Relaxed structures from a DFT study of these cases:
- an inhibitor layer of ethanethiol (bound by EtSH + OH* → C2H5S* + H2O) on amorphous Al2O3 with 7.2 OH per nm²
- a full inhibitor layer of ethanethiol (bound by EtSH + OH* → C2H5S* + H2O) on amorphous Al2O3 with 7.2 OH per nm²

They can include metastable forms and reference structures, such as a clean host or a free molecule. Learned potentials proposed many of the starting structures, and made any amorphous part.

A slab (Al36H14O61), relaxed in r2SCAN+rVV10 with the first 52 atoms held:
111
Lattice="10.3634 0 0 -0.0736 10.699 0 0 0 30" pbc="T T F"
H 0.559 4.656 6
H 9.607 0.713 6.199
H 5.632 10.403 6.731
O 0.467 5.129 6.829
O 9.748 10.666 6.761
H 9.216 6.821 7.071
O 5.081 10.394 7.52
H 5.85 3.325 7.611
H 1.074 0.032 7.696
O 8.667 6.339 7.703
O 9.895 2.857 7.856
O 7.309 9.059 7.923
O 7.394 1.112 8.008
O 5.21 2.731 8.013
O 2.407 3.369 8.13
Al 9.449 4.684 8.081
Al 1.776 5.05 8.104
O 2.843 6.349 8.106
Al 8.641 10.293 8.097
O 1.708 0.529 8.281
Al 1.059 2.227 8.485
Al 5.694 1.061 8.626
O 7.882 4.029 8.639
O 9.609 8.793 8.656
Al 8.473 2.212 8.85
Al 5.698 9.097 8.78
Al 8.071 7.672 8.858
O 3.776 9.044 9.201
Al 3.864 3.176 9.336
O 0.419 4.942 9.326
O 9.387 0.712 9.424
Al 3.141 7.388 9.432
O 4.031 1.361 9.509
O 6.329 7.542 9.528
Al 2.936 10.63 9.5
O 5.972 10.427 9.972
Al 6.879 4.149 10.114
O 0.801 2.328 10.245
O 5.134 4.168 10.174
Al 10.305 8.272 10.16
O 1.593 7.613 10.329
O 9.011 7.104 10.36
O 7.605 2.534 10.503
O 2.728 4.054 10.619
Al 0.226 0.58 10.739
O 4.096 6.629 10.674
Al 0.954 4.024 10.781
O 1.936 10.629 10.955
O 7.274 5.504 11.122
Al 5.875 6.843 11.183
O 9.971 9.604 11.252
Al 4.009 4.947 11.604
Al 5.887 10.123 11.642
Al 8.892 5.933 11.7
O 10.055 4.547 11.953
Al 8.015 1.818 12.089
Al 1.988 7.268 12.083
O 9.744 1.33 12.211
O 6.371 8.449 12.191
O 4.388 10.534 12.501
O 6.89 0.553 12.576
O 2.476 5.65 12.569
O 5.235 5.971 12.621
O 0.266 7.422 12.663
Al 2.552 10.396 12.689
O 4.512 3.569 12.771
Al 10.093 9.124 12.898
O 2.734 8.533 13.064
O 7.631 3.124 13.179
O 2.307 1.427 13.323
O 8.612 5.927 13.511
O 0.877 10.225 13.533
Al 0.397 1.206 13.711
Al 3.492 2.587 13.832
Al 6.011 3.333 13.783
Al 9.673 4.36 13.809
Al 7.061 8.505 13.872
Al 5.342 0.233 14.046
O 8.813 8.619 13.962
O 0.303 2.915 14.342
Al 2.267 5.354 14.312
Al 5.128 6.141 14.325
O 5.07 1.911 14.497
O 0.547 5.512 14.534
Al 9.957 7.038 14.46
H 1.249 3.25 14.658
O 2.62 3.737 14.799
O 6.489 7.144 14.806
O 6.617 9.99 14.787
O 9.397 0.921 14.922
O 6.045 4.715 14.918
O 3.491 6.567 14.879
Al 2.845 8.334 14.934
O 3.882 9.988 14.908
Al 7.641 5.626 15.093
O 0.98 8.044 15.174
O 8.654 4.135 15.341
Al 8.044 10.65 15.652
Al 9.169 2.511 15.863
O 8.854 6.738 15.942
H 3.885 10.061 15.879
H 0.83 8.372 16.069
H 8.57 7.583 16.349
O 7.609 1.558 16.361
O 3.003 8.615 16.691
O 8.49 9.416 16.789
H 6.998 1.772 17.066
O 10.118 2.467 17.29
H 3.027 7.871 17.292
H 0.312 3.203 17.536
H 8.969 9.67 17.58

A slab (Al36C8H30O57S4), relaxed in r2SCAN+rVV10 with the first 52 atoms held:
135
Lattice="10.3634 0 0 -0.0736 10.699 0 0 0 30" pbc="T T F"
H 0.559 4.656 6
H 9.607 0.713 6.199
H 5.632 10.403 6.731
O 0.467 5.129 6.829
O 9.748 10.666 6.761
H 9.216 6.821 7.071
O 5.081 10.394 7.52
H 5.85 3.325 7.611
H 1.074 0.032 7.696
O 8.667 6.339 7.703
O 9.895 2.857 7.856
O 7.309 9.059 7.923
O 7.394 1.112 8.008
O 5.21 2.731 8.013
O 2.407 3.369 8.13
Al 9.449 4.684 8.081
Al 1.776 5.05 8.104
O 2.843 6.349 8.106
Al 8.641 10.293 8.097
O 1.708 0.529 8.281
Al 1.059 2.227 8.485
Al 5.694 1.061 8.626
O 7.882 4.029 8.639
O 9.609 8.793 8.656
Al 8.473 2.212 8.85
Al 5.698 9.097 8.78
Al 8.071 7.672 8.858
O 3.776 9.044 9.201
Al 3.864 3.176 9.336
O 0.419 4.942 9.326
O 9.387 0.712 9.424
Al 3.141 7.388 9.432
O 4.031 1.361 9.509
O 6.329 7.542 9.528
Al 2.936 10.63 9.5
O 5.972 10.427 9.972
Al 6.879 4.149 10.114
O 0.801 2.328 10.245
O 5.134 4.168 10.174
Al 10.305 8.272 10.16
O 1.593 7.613 10.329
O 9.011 7.104 10.36
O 7.605 2.534 10.503
O 2.728 4.054 10.619
Al 0.226 0.58 10.739
O 4.096 6.629 10.674
Al 0.954 4.024 10.781
O 1.936 10.629 10.955
O 7.274 5.504 11.122
Al 5.875 6.843 11.183
O 9.971 9.604 11.252
Al 4.009 4.947 11.604
Al 8.896 5.911 11.685
Al 5.883 10.138 11.651
O 10.033 4.5 11.916
Al 8.059 1.868 12.083
Al 1.971 7.245 12.068
O 9.749 1.283 12.246
O 6.406 8.497 12.17
O 6.841 0.677 12.539
O 2.458 5.638 12.566
O 5.239 5.973 12.634
O 4.434 10.548 12.643
O 4.546 3.581 12.739
O 0.302 7.428 12.697
Al 2.582 10.4 12.679
Al 10.068 9.082 12.901
O 2.802 8.523 13
O 7.735 3.2 13.192
O 2.351 1.397 13.359
O 8.579 5.902 13.424
O 0.91 10.153 13.533
Al 0.434 1.148 13.739
Al 6.07 3.498 13.742
Al 3.537 2.611 13.828
Al 9.462 4.306 13.786
Al 7.011 8.561 13.916
Al 5.599 0.447 14.007
O 8.782 8.546 13.965
O 0.256 2.879 14.286
Al 2.165 5.324 14.298
Al 5.154 6.231 14.344
O 5.174 2.062 14.508
Al 9.686 6.905 14.456
H 1.172 3.236 14.596
O 0.443 5.476 14.55
O 2.607 3.727 14.765
Al 2.921 8.229 14.767
O 6.815 10.171 14.751
O 6.08 4.819 14.942
O 3.426 6.512 14.896
O 5.975 7.613 14.872
O 9.575 0.807 15.068
O 8.709 3.969 15.455
S 4 9.984 15.718
H 2.394 1.043 15.775
Al 8.135 10.673 15.827
Al 9.41 2.423 15.949
O 8.55 6.582 15.927
S 0.899 8.222 15.857
Al 7.517 5.107 16.018
C 2.851 0.405 16.529
O 7.817 1.598 16.512
H 8.388 7.376 16.5
H 1.68 6.187 16.941
H 1.99 10.478 16.944
H 4.582 4.41 17.055
H 4.338 1.846 17.169
H 7.23 1.994 17.166
O 0.208 2.474 17.211
C 1.191 7.1 17.286
H 6.052 8.937 17.363
S 8.45 9.232 17.496
C 3.536 1.237 17.594
H 0.422 3.299 17.643
H 0.194 6.835 17.64
H 4.882 6.042 17.664
C 4.99 4.978 17.893
H 2.792 1.903 18.035
H 2.992 8.075 18.01
S 6.787 4.591 18.057
C 6.727 9.255 18.158
H 3.956 0.606 18.379
C 1.997 7.795 18.367
H 6.478 10.286 18.425
H 1.486 8.697 18.709
H 3.194 4.821 19.072
H 6.861 7.312 19.102
C 4.266 4.637 19.182
H 2.122 7.129 19.224
H 4.404 3.585 19.438
C 6.617 8.344 19.366
H 5.595 8.364 19.754
H 4.637 5.238 20.013
H 7.29 8.661 20.164
